Relaxed crystal structures

FeAlSi (Cmce), relaxed in r2SCAN:
{"group": "Cmce", "cell": {"a": 10.297, "b": 8.027, "c": 7.996}, "sites": [["Fe", "8d", 0.2105, 0, 0], ["Fe", "8f", 0.5, 0.3119, 0.1855], ["Si", "16g", 0.1268, 0.269, 0.0486], ["Al", "16g", 0.3739, 0.0474, 0.2164]]}

HfFe6Al6 (Immm), relaxed in r2SCAN:
{"group": "Immm", "cell": {"a": 4.912, "b": 8.469, "c": 8.497}, "sites": [["Hf", "2a", 0, 0, 0], ["Fe", "4h", 0, 0.2611, 0.5], ["Fe", "8k", 0.25, 0.25, 0.25], ["Al", "4g", 0, 0.3353, 0], ["Al", "4i", 0, 0, 0.3439], ["Al", "4j", 0.5, 0, 0.1857]]}

Mn2Fe5Al (R-3m), relaxed in r2SCAN:
{"group": "R-3m", "cell": {"a": 4.146, "c": 20.254}, "sites": [["Al", "3a", 0, 0, 0], ["Fe", "3b", 0, 0, 0.5], ["Fe", "6c", 0, 0, 0.1259], ["Fe", "6c", 0, 0, 0.3811], ["Mn", "6c", 0, 0, 0.2541]]}
